Relaxed structures from a DFT study of these cases:
- tetrakis(tert-butoxo)hafnium adsorbed on a full inhibitor layer of acetylacetone (enol) (bound by Hacac + OH* → C5H7O2* + H2O; 3.3 per nm²) on amorphous HfO2 with 6.7 OH per nm²
- the reaction [C5H7O2]* + Hf(OtBu)4 → OtBu* + [C5H7O2]Hf(OtBu)3* (Hf(OtBu)4 = tetrakis(tert-butoxo)hafnium) at a full inhibitor layer of acetylacetone (enol) (bound by Hacac + OH* → C5H7O2* + H2O; 3.3 per nm²) on amorphous HfO2 with 6.7 OH per nm²
- the reaction O-H* + Hf(OtBu)4 → O-Hf(OtBu)3* + tBuOH (Hf(OtBu)4 = tetrakis(tert-butoxo)hafnium) at a full inhibitor layer of acetylacetone (enol) (bound by Hacac + OH* → C5H7O2* + H2O; 3.3 per nm²) on amorphous HfO2 with 6.7 OH per nm²
- tetrakis(tert-butoxo)hafnium adsorbed on a full inhibitor layer of acetylacetone (enol) (bound by Hacac + OH* → C5H7O2* + H2O; 3.3 per nm²), less one molecule per cell, on amorphous HfO2 with 6.7 OH per nm²
- the reaction [C5H7O2]* + Hf(OtBu)4 → OtBu* + [C5H7O2]Hf(OtBu)3* (Hf(OtBu)4 = tetrakis(tert-butoxo)hafnium) at a full inhibitor layer of acetylacetone (enol) (bound by Hacac + OH* → C5H7O2* + H2O; 3.3 per nm²), less one molecule per cell, on amorphous HfO2 with 6.7 OH per nm²
- the reaction O-H* + Hf(OtBu)4 → O-Hf(OtBu)3* + tBuOH (Hf(OtBu)4 = tetrakis(tert-butoxo)hafnium) at a full inhibitor layer of acetylacetone (enol) (bound by Hacac + OH* → C5H7O2* + H2O; 3.3 per nm²), less one molecule per cell, on amorphous HfO2 with 6.7 OH per nm²

They can include metastable forms and reference structures, such as a clean host or a free molecule. Learned potentials proposed many of the starting structures, and made any amorphous part.

A slab (C36H74Hf29O71), relaxed in r2SCAN+rVV10 with the first 49 atoms held:
210
Lattice="11.0452 0 0 -0.3012 10.8186 0 0 0 35" pbc="T T F"
H 3.936 6.808 6
O 4.147 7.473 6.655
H 0.503 1.544 7.021
H 2.618 3.776 7.005
O 1.034 0.885 7.479
O 1.971 3.436 7.627
H 6.892 8.544 7.691
O 1.544 9.102 7.87
O 9.528 8.735 8.066
Hf 3.057 7.979 8.209
H 4.377 10.627 8.22
O 2.018 6.307 8.3
O 4.565 9.685 8.312
O 6.901 8.257 8.61
Hf -0.088 9.996 8.559
O 10.165 4.413 8.75
Hf 2.333 1.742 8.914
O 4.261 1.958 8.916
Hf 1.026 4.792 8.981
H 6.879 6.044 8.958
O 9.872 0.572 9.287
O 6.962 5.309 9.578
O 7.571 2.533 9.751
Hf 8.725 8.243 9.782
O 1.72 0.124 9.932
Hf 5.617 9.168 10.042
O 1.548 3.061 10.13
Hf 8.717 4.309 10.109
O 3.958 7.954 10.117
Hf 5.618 2.347 10.356
O 9.403 6.454 10.389
O 10.53 9.066 10.431
O 5.564 0.263 10.567
Hf 8.797 1.012 10.78
O 7.66 9.826 10.836
O 0.983 5.385 10.872
O 5.046 4.194 10.951
O 6.887 7.56 10.973
O 9.74 2.813 11.216
Hf 6.206 5.764 11.69
O 1.466 8.172 11.661
Hf 0.733 10.249 11.7
Hf -0.152 6.857 11.828
Hf 0.517 3.438 11.92
O 7.726 4.499 11.956
O 4.279 2.079 12.061
O 6.846 1.814 12.203
Hf 3.387 7.977 12.179
O 5.192 9.052 12.168
O 10.001 0.18 12.23
O 1.023 1.506 12.363
O 4.182 6.151 12.359
O 10.271 5.043 12.582
O 2.798 10.196 12.606
Hf 5.184 0.313 12.685
Hf 4.032 3.96 12.795
O 9.406 8.124 12.773
Hf 7.355 8.686 12.781
O 2.035 4.124 13.156
O 6.805 6.857 13.508
Hf 7.413 3.177 13.593
O 5.777 4.324 13.602
O 6.678 10.442 13.568
O 0.447 9.918 13.709
O 0.402 6.863 13.875
Hf 10.746 1.077 13.965
O 8.828 1.757 14.249
O -0.064 3.155 14.182
O 3.034 8.124 14.275
O 4.405 0.195 14.636
O 3.764 2.806 14.581
Hf 10.236 5.12 14.559
Hf 10.121 8.61 14.697
Hf 2.233 10.135 14.706
O 8.27 4.745 14.792
O 7.946 8.7 14.868
O 1.513 1.244 15.097
O 6.503 1.832 15.1
Hf 1.862 3.355 15.061
O 3.204 5.299 15.241
Hf 7.918 0.194 15.256
Hf 1.838 6.859 15.338
O 9.626 10.512 15.327
H 4.95 7.129 15.443
Hf 7.536 6.666 15.456
O 9.582 6.816 15.561
O 0.767 5.007 15.83
O 0.958 8.664 15.827
Hf 4.729 1.762 15.948
O 5.486 6.678 16.118
O 5.49 3.706 16.615
H 6.437 3.918 16.604
O 6.2 10.253 16.667
O 3.207 0.184 16.825
O 2.981 3.257 16.972
Hf 4.172 5.201 16.958
O 8.53 1.166 17.182
O 7.4 5.325 17.204
O 2.809 6.904 17.194
H 0.552 0.378 17.337
O 8.082 7.889 17.344
H 0.839 9.608 17.676
H 2.669 2.966 17.837
C 2.575 0.323 17.945
H 2.715 7.505 17.932
H 4.337 9.174 17.93
C 6.29 9.985 17.918
C 0.886 10.638 18.036
O 5.184 1.55 18.085
H 5.614 8.012 18.268
C 8.418 0.743 18.368
C 7.761 5.279 18.429
C 8.668 7.535 18.402
H 9.675 9.412 18.446
C 5.277 9.034 18.464
H 7.386 3.177 18.605
C 7.238 10.545 18.763
O 4.063 5.175 18.948
H 9.839 2.217 19.02
H 1.454 5.828 18.991
C 8.486 6.293 19.034
H 10.629 8.033 19.038
C 9.638 8.498 19.027
H 0.501 10.726 19.048
C 3.162 0.886 19.076
C 4.501 1.315 19.118
C 7.312 4.084 19.204
C 9.276 1.38 19.43
H 6.247 4.231 19.423
H 1.624 4.144 19.491
H 5.131 9.16 19.537
H 9.974 0.639 19.829
C 1.797 5.179 19.799
H 7.248 10.236 19.801
H 3.17 7.572 19.893
H 2.621 0.827 20.01
H 8.908 6.134 20.018
H 7.862 3.978 20.138
C 3.282 5.4 20.105
H 9.375 8.724 20.064
H 8.66 1.719 20.266
C 5.182 1.442 20.441
H 5.956 0.674 20.482
H 5.69 2.402 20.519
C 3.52 6.825 20.609
H 1.185 5.366 20.686
H 4.59 6.982 20.762
H 3.527 3.393 20.852
H 1.175 2.17 21.051
C 3.719 4.414 21.185
H 4.488 1.301 21.267
H 0.906 10.434 21.302
H 4.786 4.521 21.393
H 3 7 21.555
H 10.657 2.279 21.868
C 0.692 2.243 22.027
H 5.98 9.141 21.984
H 3.172 4.571 22.118
H 10.359 10.505 22.081
C 0.392 10.554 22.257
H 1.009 3.176 22.498
H 7.283 4.367 22.52
H 7.642 9.536 22.495
H 8.272 1.032 22.793
H 8.718 3.356 22.846
C 6.597 9.527 22.8
C 1.076 1.061 22.912
H 0.678 9.721 22.902
O 2.487 1.068 23.086
C 7.249 1.18 23.112
C 6.398 0.067 23.187
C 7.732 3.644 23.205
C 6.808 2.477 23.36
O 5.185 0.138 23.552
H 6.467 8.841 23.64
O 5.613 2.769 23.718
H 1.762 5.424 23.738
H 4.26 5.667 24.017
H 10.357 1.185 24.18
H 7.832 4.147 24.17
C 0.401 1.184 24.277
Hf 3.867 1.703 24.299
H 0.708 2.113 24.764
O 3.116 3.41 24.81
C 1.659 5.297 24.818
H 0.689 0.346 24.913
H 0.799 4.651 25.008
C 4.137 5.555 25.096
H 1.465 6.275 25.263
C 2.926 4.674 25.401
H 5.044 5.098 25.496
H 4.016 6.547 25.54
H 2.549 9.22 25.491
H 5.042 9.428 25.674
O 3.832 0.788 25.984
C 2.471 9.537 26.534
C 4.955 9.816 26.69
H 1.505 10.023 26.681
C 2.775 4.474 26.908
C 3.604 10.505 26.869
H 5.765 10.527 26.862
H 1.928 3.817 27.114
H 2.512 8.652 27.173
H 3.674 4.008 27.315
H 2.611 5.427 27.417
H 5.064 8.987 27.393
C 3.756 0.223 28.289
H 2.808 0.753 28.389
H 4.565 0.921 28.511
H 3.483 10.231 29.02

A slab (C31H68Hf29O70), relaxed in r2SCAN+rVV10 with the first 49 atoms held:
198
Lattice="11.0452 0 0 -0.3012 10.8186 0 0 0 35" pbc="T T F"
H 3.936 6.808 6
O 4.147 7.473 6.655
H 0.503 1.544 7.021
H 2.618 3.776 7.005
O 1.034 0.885 7.479
O 1.971 3.436 7.627
H 6.892 8.544 7.691
O 1.544 9.102 7.87
O 9.528 8.735 8.066
Hf 3.057 7.979 8.209
H 4.377 10.627 8.22
O 2.018 6.307 8.3
O 4.565 9.685 8.311
O 6.901 8.257 8.61
Hf -0.088 9.996 8.559
O 10.165 4.413 8.75
Hf 2.333 1.742 8.914
O 4.261 1.958 8.916
Hf 1.026 4.792 8.981
H 6.879 6.044 8.958
O 9.872 0.572 9.287
O 6.962 5.309 9.578
O 7.571 2.533 9.751
Hf 8.725 8.243 9.782
O 1.72 0.124 9.932
Hf 5.617 9.168 10.042
O 1.548 3.061 10.13
Hf 8.717 4.309 10.109
O 3.958 7.954 10.117
Hf 5.618 2.347 10.356
O 9.403 6.454 10.389
O 10.53 9.066 10.431
O 5.564 0.263 10.567
Hf 8.797 1.012 10.78
O 7.66 9.826 10.836
O 0.983 5.385 10.872
O 5.046 4.194 10.951
O 6.887 7.56 10.973
O 9.74 2.813 11.216
Hf 6.206 5.764 11.69
O 1.466 8.172 11.661
Hf 0.733 10.249 11.7
Hf -0.152 6.857 11.828
Hf 0.517 3.438 11.92
O 7.726 4.499 11.956
O 4.279 2.079 12.061
O 6.846 1.814 12.203
Hf 3.387 7.977 12.179
O 5.192 9.052 12.168
O 9.975 0.178 12.26
O 1.011 1.495 12.357
O 4.186 6.155 12.383
O 10.286 5.045 12.594
O 2.797 10.199 12.605
Hf 5.134 0.314 12.68
Hf 7.369 8.687 12.741
Hf 4.054 3.936 12.821
O 9.421 8.116 12.77
O 2.065 4.098 13.161
O 6.81 6.871 13.469
O 6.668 10.461 13.487
Hf 7.425 3.197 13.586
O 5.796 4.369 13.6
O 0.443 9.924 13.722
O 0.397 6.862 13.91
Hf 10.764 1.085 13.984
O -0.039 3.158 14.183
O 8.847 1.782 14.273
O 2.995 8.11 14.268
O 3.84 2.775 14.627
Hf 10.252 5.14 14.576
O 4.412 0.174 14.656
Hf 10.124 8.623 14.707
Hf 2.237 10.115 14.736
O 8.284 4.77 14.757
O 7.945 8.754 14.805
H 5.048 6.267 15.002
Hf 7.874 0.184 15.119
O 1.529 1.227 15.097
O 6.527 1.923 15.056
Hf 1.918 3.33 15.073
O 3.217 5.26 15.313
Hf 7.497 6.68 15.415
Hf 1.852 6.84 15.381
O 9.601 10.541 15.396
O 9.551 6.865 15.611
O 0.775 4.981 15.836
O 0.966 8.655 15.844
O 5.467 6.35 15.877
Hf 4.832 1.677 16.038
O 6.222 10.788 16.637
H 6.47 3.923 16.757
O 3.184 0.072 16.866
O 5.54 3.661 16.852
H 6.083 9.885 16.949
O 3.025 3.143 16.955
Hf 4.157 5.14 17.069
H 0.56 0.241 17.221
O 7.663 5.347 17.188
O 7.412 8.012 17.178
O 2.683 6.74 17.324
H 2.689 2.967 17.842
H 0.716 9.504 17.825
C 2.534 0.182 17.979
C 0.807 10.573 18.033
H 2.521 7.319 18.071
H 9.172 9.791 18.11
O 5.11 1.504 18.227
C 8.121 7.964 18.23
C 8.205 5.52 18.321
H 9.201 3.668 18.535
O 5.163 6.443 18.516
C 8.546 6.777 18.835
C 8.494 9.296 18.814
H 7.615 9.939 18.894
H 0.66 0.003 18.994
C 3.11 0.688 19.145
C 8.481 4.27 19.098
O 3.41 4.481 19.054
C 4.405 1.228 19.226
H 7.562 3.68 19.163
H 5.34 8.927 19.232
C 4.8 6.911 19.635
H 9.09 6.818 19.769
H 8.992 9.212 19.777
H 9.702 1.67 20.049
H -0.088 7.878 19.959
H 2.529 0.618 20.054
H 8.882 4.455 20.093
C 5.414 8.214 20.057
C 3.285 5.062 20.179
H 6.478 8.061 20.253
C 3.881 6.284 20.488
C 5.017 1.516 20.569
H 5.308 2.568 20.605
H 1.545 7.587 20.57
H 5.932 0.926 20.668
H 0.828 9.201 20.701
H 1.422 4.25 20.806
C 0.615 8.13 20.753
H 4.937 8.625 20.946
C 9.246 1.415 21.007
H 9.118 0.332 21.053
H 0.923 1.714 21.098
H 8.261 1.884 21.051
C 2.44 4.352 21.191
H 2.83 3.341 21.332
H 4.35 1.286 21.399
H 3.683 6.73 21.453
H 6.676 4.847 21.595
H 9.023 8.123 21.691
C 0.489 1.373 22.038
H 0.511 0.282 22.056
O 10.183 3.324 22.088
H 2.404 4.873 22.148
O -0.171 6.354 22.142
C 0.062 7.754 22.123
C 10.112 1.907 22.16
H 9.878 9.537 22.329
C 9.78 8.454 22.404
H 6.768 3.411 22.633
H 5.277 4.372 22.566
C 6.368 4.425 22.555
H 6.707 7.136 22.612
H 1.105 1.748 22.86
H 2.012 7.549 23.028
Hf 10.12 4.911 23.187
C 1.081 8.091 23.21
H 1.301 9.161 23.227
H 9.425 8.207 23.409
C 9.492 1.515 23.502
H 9.428 0.432 23.617
H 8.483 1.927 23.58
C 6.385 6.718 23.567
H 5.293 6.755 23.61
C 6.884 5.284 23.705
O 8.3 5.304 23.655
H 0.701 7.799 24.192
H 10.095 1.912 24.324
H 6.787 7.337 24.372
O 0.118 4.65 24.776
H 2.444 3.434 24.975
C 6.468 4.692 25.049
H 6.857 3.676 25.147
H 5.38 4.659 25.141
H 1.162 2.329 25.498
H 2.307 5.888 25.553
C 1.734 3.215 25.776
H 6.87 5.295 25.865
C 0.8 4.404 25.988
C 1.6 5.651 26.35
H 0.93 6.503 26.481
H 2.295 2.992 26.687
H 10.224 3.215 26.776
C 10.807 4.093 27.062
H 10.124 4.937 27.175
H 2.157 5.502 27.278
H 0.237 3.897 28.025

A slab (C31H68Hf29O70), relaxed in r2SCAN+rVV10 with the first 49 atoms held:
198
Lattice="11.0452 0 0 -0.3012 10.8186 0 0 0 35" pbc="T T F"
H 3.936 6.808 6
O 4.147 7.473 6.655
H 0.503 1.544 7.021
H 2.618 3.776 7.005
O 1.034 0.885 7.479
O 1.971 3.436 7.627
H 6.892 8.544 7.691
O 1.544 9.102 7.87
O 9.528 8.735 8.066
Hf 3.057 7.979 8.209
H 4.377 10.627 8.22
O 2.018 6.307 8.3
O 4.565 9.685 8.312
O 6.901 8.257 8.61
Hf -0.088 9.996 8.559
O 10.165 4.413 8.75
Hf 2.333 1.742 8.914
O 4.261 1.958 8.916
Hf 1.026 4.792 8.981
H 6.879 6.044 8.958
O 9.872 0.572 9.287
O 6.962 5.309 9.578
O 7.571 2.533 9.751
Hf 8.725 8.243 9.782
O 1.72 0.124 9.932
Hf 5.617 9.168 10.042
O 1.548 3.061 10.13
Hf 8.717 4.309 10.109
O 3.958 7.954 10.117
Hf 5.618 2.347 10.356
O 9.403 6.454 10.389
O 10.53 9.066 10.431
O 5.564 0.263 10.567
Hf 8.797 1.012 10.78
O 7.66 9.826 10.836
O 0.983 5.385 10.872
O 5.046 4.194 10.951
O 6.887 7.56 10.973
O 9.74 2.813 11.216
Hf 6.206 5.764 11.69
O 1.466 8.172 11.661
Hf 0.733 10.249 11.7
Hf -0.152 6.857 11.828
Hf 0.517 3.438 11.92
O 7.726 4.499 11.956
O 4.279 2.079 12.061
O 6.846 1.814 12.203
Hf 3.387 7.977 12.179
O 5.192 9.052 12.168
O 9.975 0.178 12.258
O 1.011 1.495 12.354
O 4.186 6.155 12.38
O 10.285 5.045 12.594
O 2.796 10.2 12.604
Hf 5.135 0.315 12.68
Hf 7.367 8.681 12.748
Hf 4.056 3.937 12.819
O 9.418 8.116 12.776
O 2.066 4.099 13.155
O 6.81 6.869 13.48
O 6.67 10.458 13.491
Hf 7.423 3.2 13.588
O 5.796 4.372 13.599
O 0.441 9.921 13.722
O 0.398 6.859 13.909
Hf 10.759 1.084 13.978
O -0.04 3.158 14.176
O 8.845 1.783 14.276
O 2.996 8.108 14.265
O 3.845 2.77 14.614
Hf 10.253 5.14 14.576
O 4.412 0.166 14.658
Hf 10.123 8.623 14.711
Hf 2.234 10.113 14.735
O 8.285 4.772 14.757
O 7.939 8.747 14.822
H 5.064 6.259 15.027
Hf 7.87 0.188 15.123
O 1.528 1.229 15.083
O 6.522 1.925 15.051
Hf 1.92 3.324 15.059
O 3.222 5.253 15.306
Hf 7.503 6.682 15.434
Hf 1.859 6.837 15.377
O 9.597 10.541 15.389
O 9.556 6.864 15.616
O 0.78 4.974 15.836
O 0.966 8.649 15.843
O 5.48 6.332 15.905
Hf 4.825 1.67 16.036
O 6.211 10.804 16.64
H 6.482 3.908 16.787
O 3.153 0.074 16.858
O 3.045 3.108 16.926
O 5.551 3.648 16.875
H 6.067 9.907 16.967
H 0.502 0.371 17.142
Hf 4.148 5.111 17.067
O 7.727 5.347 17.209
O 7.412 8.016 17.22
O 2.717 6.759 17.304
H 0.621 9.61 17.711
H 2.689 2.925 17.805
C 2.455 0.255 17.935
C 0.722 10.67 17.952
H 2.537 7.321 18.06
O 5.071 1.484 18.242
C 8.353 5.533 18.296
C 8.101 7.968 18.286
H 9.592 3.821 18.359
H 9.155 9.798 18.388
O 5.16 6.332 18.576
C 8.622 6.793 18.84
H 0.564 0.085 18.91
H 7.49 9.929 18.912
C 8.828 4.289 18.989
O 3.256 4.482 18.995
C 8.371 9.287 18.958
C 2.984 0.822 19.091
H 8 3.579 19.07
C 4.303 1.301 19.214
H 5.395 8.823 19.261
C 4.715 6.85 19.642
H 9.187 6.858 19.761
H 0.015 8.553 19.83
H 2.353 0.839 19.969
H 9.247 4.491 19.973
H 8.707 9.169 19.989
C 3.035 5.117 20.074
C 5.365 8.123 20.099
H 1.734 8.799 20.186
C 3.675 6.307 20.412
H 0.983 7.211 20.446
H 6.4 7.927 20.39
H 5.807 2.093 20.501
H 1.005 4.719 20.539
C 0.823 8.287 20.511
C 4.834 1.615 20.584
H 4.833 8.573 20.937
H 2.11 3.445 21.018
C 1.991 4.529 20.977
H 4.146 2.271 21.122
H 6.748 5.56 21.065
H 4.93 0.697 21.17
H 3.399 6.804 21.33
H 10.444 10.465 21.333
H 7.4 0.066 21.545
H 7.525 4.072 21.618
H 5.757 4.22 21.656
C 6.695 4.757 21.803
H 1.087 10.751 21.798
C 0.456 8.678 21.938
H 2.012 4.951 21.981
C 0.187 10.178 22.031
O 10.314 7.98 22.284
H 8.786 0.726 22.429
C 7.708 0.56 22.469
H 7.209 1.53 22.529
H 2.499 8.77 22.678
H 5.512 7.021 22.848
H 5.204 9.776 22.847
H 1.702 7.198 22.899
C 1.552 8.279 22.922
H -0.132 10.441 23.045
C 6.79 5.318 23.216
O 7.956 6.12 23.297
H 4.653 5.609 23.485
C 5.579 6.185 23.547
O 7.687 9.254 23.509
Hf 8.9 7.774 23.594
C 7.056 10.51 23.672
C 5.552 10.272 23.755
H 5.312 0.395 23.868
H 1.267 8.56 23.939
H 7.842 3.617 24.023
H 6.077 3.501 24.163
C 6.93 4.182 24.226
H 5.671 6.59 24.559
H 5.317 9.629 24.606
H 8.952 0.464 24.909
C 7.869 0.327 24.961
H 7.404 1.301 25.127
H 6.984 4.575 25.243
O 9.69 7.784 25.349
H 7.342 10.502 25.814
H 10.068 5.463 26.541
H 7.779 6.484 26.638
H 0.46 6.477 26.745
C 9.642 7.568 26.749
H 7.591 8.231 26.882
C 10.474 6.33 27.066
H 0.206 8.96 27.114
C 8.186 7.356 27.156
H 9.636 9.685 27.164
C 10.22 8.803 27.433
H 10.469 6.121 28.138
H 8.09 7.196 28.231
H 10.204 8.692 28.519

A slab (C31H68Hf29O70), relaxed in r2SCAN+rVV10 with the first 49 atoms held:
198
Lattice="11.0452 0 0 -0.3012 10.8186 0 0 0 35" pbc="T T F"
H 3.936 6.808 6
O 4.147 7.473 6.655
H 0.503 1.544 7.021
H 2.618 3.776 7.005
O 1.034 0.885 7.479
O 1.971 3.436 7.627
H 6.892 8.544 7.691
O 1.544 9.102 7.87
O 9.528 8.735 8.066
Hf 3.057 7.979 8.209
H 4.377 10.627 8.22
O 2.018 6.307 8.3
O 4.565 9.685 8.312
O 6.901 8.257 8.61
Hf -0.088 9.996 8.559
O 10.165 4.413 8.75
Hf 2.333 1.742 8.914
O 4.261 1.958 8.916
Hf 1.026 4.792 8.981
H 6.879 6.044 8.958
O 9.872 0.572 9.287
O 6.962 5.309 9.578
O 7.571 2.533 9.751
Hf 8.725 8.243 9.782
O 1.72 0.124 9.932
Hf 5.617 9.168 10.042
O 1.548 3.061 10.13
Hf 8.717 4.309 10.109
O 3.958 7.954 10.117
Hf 5.618 2.347 10.356
O 9.403 6.454 10.389
O 10.53 9.066 10.431
O 5.564 0.263 10.567
Hf 8.797 1.012 10.78
O 7.66 9.826 10.836
O 0.983 5.385 10.872
O 5.046 4.194 10.951
O 6.887 7.56 10.973
O 9.74 2.813 11.216
Hf 6.206 5.764 11.69
O 1.466 8.172 11.661
Hf 0.733 10.249 11.7
Hf -0.152 6.857 11.828
Hf 0.517 3.438 11.92
O 7.726 4.499 11.956
O 4.279 2.079 12.061
O 6.846 1.814 12.203
Hf 3.387 7.977 12.179
O 5.192 9.052 12.168
O 9.976 0.18 12.261
O 1.014 1.496 12.36
O 4.185 6.154 12.381
O 10.285 5.042 12.593
O 2.798 10.202 12.607
Hf 5.132 0.314 12.682
Hf 7.366 8.685 12.745
Hf 4.055 3.937 12.822
O 9.417 8.116 12.772
O 2.066 4.096 13.16
O 6.809 6.87 13.476
O 6.666 10.458 13.493
Hf 7.423 3.198 13.588
O 5.796 4.371 13.6
O 0.443 9.925 13.721
O 0.396 6.858 13.902
Hf 10.764 1.084 13.985
O -0.037 3.156 14.184
O 8.848 1.783 14.278
O 3.005 8.11 14.262
O 3.846 2.771 14.624
Hf 10.254 5.138 14.575
O 4.413 0.172 14.665
Hf 10.125 8.623 14.705
Hf 2.236 10.115 14.738
O 8.287 4.769 14.759
O 7.941 8.75 14.817
H 5.058 6.284 15.025
Hf 7.872 0.188 15.123
O 1.531 1.223 15.103
O 6.526 1.928 15.058
Hf 1.922 3.324 15.069
O 3.224 5.25 15.302
Hf 7.502 6.685 15.424
Hf 1.861 6.838 15.363
O 9.601 10.539 15.396
O 9.556 6.864 15.606
O 0.781 4.978 15.839
O 0.965 8.645 15.827
O 5.478 6.351 15.902
Hf 4.831 1.676 16.046
O 6.228 10.807 16.651
H 6.482 3.92 16.791
O 3.174 0.055 16.877
O 3.042 3.121 16.946
O 5.55 3.665 16.874
H 6.094 9.909 16.98
Hf 4.148 5.129 17.063
O 7.727 5.361 17.204
O 7.42 8.021 17.211
H 0.516 0.115 17.287
O 2.73 6.79 17.273
H 2.684 2.939 17.824
H 0.792 9.391 17.815
C 2.517 0.158 17.986
H 2.563 7.34 18.04
C 0.822 10.454 18.062
O 5.079 1.506 18.243
C 8.436 5.552 18.239
C 8.19 7.989 18.22
H 9.152 9.87 18.172
H 9.728 3.88 18.267
O 5.154 6.368 18.57
C 8.755 6.819 18.74
C 8.951 4.313 18.908
C 8.5 9.315 18.856
H 8.145 3.579 18.976
O 3.233 4.572 19
H 7.592 9.911 18.968
H 0.393 10.64 19.043
C 3.048 0.739 19.139
C 4.338 1.291 19.232
H 5.359 8.935 19.174
H 9.405 6.888 19.602
C 4.654 6.977 19.561
H 9.007 9.211 19.815
H 9.373 4.495 19.896
H 2.448 0.691 20.038
C 2.923 5.296 20
C 5.354 8.225 20.006
H 6.397 7.987 20.227
H 9.361 1.897 20.347
H 0.08 2.057 20.338
C 3.514 6.536 20.261
H 0.947 4.607 20.368
C 4.886 1.677 20.578
H 4.983 2.765 20.612
H 10.373 0.485 20.671
H 5.892 1.264 20.685
C 10.283 1.562 20.825
C 1.885 4.729 20.917
H 4.885 8.684 20.875
H 5.793 4.98 20.993
H 7.411 5.681 21.06
H 3.179 7.106 21.116
H 2.195 3.726 21.22
H 0.35 7.595 21.223
H 4.258 1.343 21.403
H 7.187 3.953 21.377
C 6.748 4.944 21.519
H 9.714 7.916 21.685
H 1.697 5.339 21.799
H -0.108 9.19 21.846
C 10.757 8.116 21.941
C 10.259 1.886 22.313
H 8.127 1.618 22.523
H 1.365 1.896 22.517
O 10.162 3.297 22.462
H 5.08 6.77 22.774
H 6.748 7.367 22.797
H 9.062 0.149 22.851
H 0.618 0.341 22.92
C 9.045 1.235 22.975
C 0.502 1.425 22.99
C 6.579 5.227 23.006
H 2.114 7.349 23.059
H 4.651 4.261 23.204
C 6.06 6.641 23.236
O 10.802 6.229 23.387
C -0.008 7.625 23.358
H 6.036 3.192 23.487
C 5.649 4.201 23.645
O 7.852 5.125 23.627
C 1.446 7.871 23.746
H 1.684 8.937 23.719
Hf 9.713 4.673 23.752
H 9.03 1.459 24.045
H 0.488 1.704 24.047
H 9.058 8.1 24.089
H 5.977 6.844 24.306
C 10.099 8.305 24.353
H 10.249 9.386 24.362
H 5.569 4.378 24.719
H 1.636 7.496 24.754
H 10.282 7.924 25.36
O 10.06 4.003 25.516
H 0.382 2.096 26.717
H 1.32 4.435 26.714
C 10.279 3.914 26.91
H 9.692 1.837 26.96
H 0.248 5.819 26.983
C 10.545 2.452 27.252
H 8.164 3.814 27.33
C 0.44 4.78 27.26
H 8.828 5.454 27.348
C 9.026 4.415 27.622
H 10.715 2.326 28.323
H 0.656 4.74 28.33
H 9.14 4.358 28.706

A slab (C15H32Hf28O66), relaxed in r2SCAN+rVV10 with the first 49 atoms held:
141
Lattice="11.0452 0 0 -0.3012 10.8186 0 0 0 30" pbc="T T F"
H 3.936 6.808 6
O 4.147 7.473 6.655
H 0.503 1.544 7.021
H 2.618 3.776 7.005
O 1.034 0.885 7.479
O 1.971 3.436 7.627
H 6.892 8.544 7.691
O 1.544 9.102 7.87
O 9.528 8.735 8.066
Hf 3.057 7.979 8.209
H 4.377 10.627 8.22
O 2.018 6.307 8.3
O 4.565 9.685 8.312
O 6.901 8.257 8.61
Hf -0.088 9.996 8.559
O 10.165 4.413 8.75
Hf 2.333 1.742 8.914
O 4.261 1.958 8.916
Hf 1.026 4.792 8.981
H 6.879 6.044 8.958
O 9.872 0.572 9.287
O 6.962 5.309 9.578
O 7.571 2.533 9.751
Hf 8.725 8.243 9.782
O 1.72 0.124 9.932
Hf 5.617 9.168 10.042
O 1.548 3.061 10.13
Hf 8.717 4.309 10.109
O 3.958 7.954 10.117
Hf 5.618 2.347 10.356
O 9.403 6.454 10.389
O 10.53 9.066 10.431
O 5.564 0.263 10.567
Hf 8.797 1.012 10.78
O 7.66 9.826 10.836
O 0.983 5.385 10.872
O 5.046 4.194 10.951
O 6.887 7.56 10.973
O 9.74 2.813 11.216
Hf 6.206 5.764 11.69
O 1.466 8.172 11.661
Hf 0.733 10.249 11.7
Hf -0.152 6.857 11.828
Hf 0.517 3.438 11.92
O 7.726 4.499 11.956
O 4.279 2.079 12.061
O 6.846 1.814 12.203
Hf 3.387 7.977 12.179
O 5.192 9.052 12.168
O 9.976 0.18 12.26
O 1.014 1.497 12.36
O 4.185 6.155 12.38
O 10.287 5.044 12.597
O 2.797 10.202 12.607
Hf 5.129 0.314 12.682
Hf 7.365 8.684 12.747
Hf 4.056 3.938 12.82
O 9.416 8.115 12.773
O 2.066 4.099 13.157
O 6.807 6.869 13.478
O 6.665 10.457 13.494
Hf 7.423 3.197 13.587
O 5.797 4.371 13.599
O 0.441 9.924 13.721
O 0.395 6.862 13.906
Hf 10.762 1.083 13.984
O -0.037 3.157 14.185
O 8.847 1.782 14.277
O 3.003 8.111 14.262
O 3.845 2.77 14.614
Hf 10.257 5.14 14.58
O 4.41 0.169 14.667
Hf 10.123 8.621 14.708
Hf 2.231 10.116 14.741
O 8.289 4.769 14.761
O 7.941 8.748 14.819
H 5.049 6.309 15.045
Hf 7.872 0.186 15.124
O 1.53 1.223 15.1
O 6.525 1.927 15.056
Hf 1.921 3.324 15.062
O 3.221 5.253 15.303
Hf 7.503 6.677 15.427
Hf 1.862 6.846 15.368
O 9.6 10.539 15.395
O 9.556 6.863 15.614
O 0.786 4.981 15.841
O 0.965 8.652 15.835
O 5.478 6.354 15.918
Hf 4.829 1.676 16.039
O 6.228 10.806 16.651
H 6.471 3.932 16.784
O 3.161 0.056 16.883
O 3.047 3.104 16.929
O 5.542 3.665 16.87
H 6.086 9.911 16.984
Hf 4.134 5.119 17.064
H 0.51 0.107 17.229
O 7.699 5.336 17.204
O 7.434 7.999 17.213
O 2.771 6.827 17.263
H 2.67 2.925 17.801
H 0.764 9.427 17.892
C 2.493 0.197 17.98
H 2.635 7.413 18.009
C 0.792 10.506 18.055
O 5.073 1.508 18.233
H 9.152 9.812 18.193
C 8.276 5.507 18.319
C 8.163 7.948 18.252
H 9.31 3.669 18.561
O 5.165 6.275 18.623
C 8.636 6.762 18.822
O 3.12 4.58 18.95
C 8.495 9.271 18.882
H 7.595 9.878 18.988
H 0.335 10.765 19.008
C 3.015 0.812 19.121
H 7.653 3.65 19.142
C 8.561 4.257 19.1
C 4.308 1.355 19.215
H 5.496 8.788 19.387
C 4.704 6.845 19.655
H 9.2 6.815 19.744
H 8.998 9.167 19.843
H 2.399 0.806 20.01
C 2.844 5.28 19.976
H 8.92 4.461 20.107
H 0.788 4.839 20.199
C 5.47 8.026 20.171
C 3.54 6.435 20.331
H 6.504 7.73 20.357
C 4.832 1.815 20.548
H 4.976 2.898 20.505
H 5.813 1.368 20.718
C 1.697 4.789 20.806
H 1.857 3.737 21.052
H 5.031 8.447 21.074
H 3.237 6.975 21.217
H 4.167 1.569 21.374
H 1.557 5.366 21.718
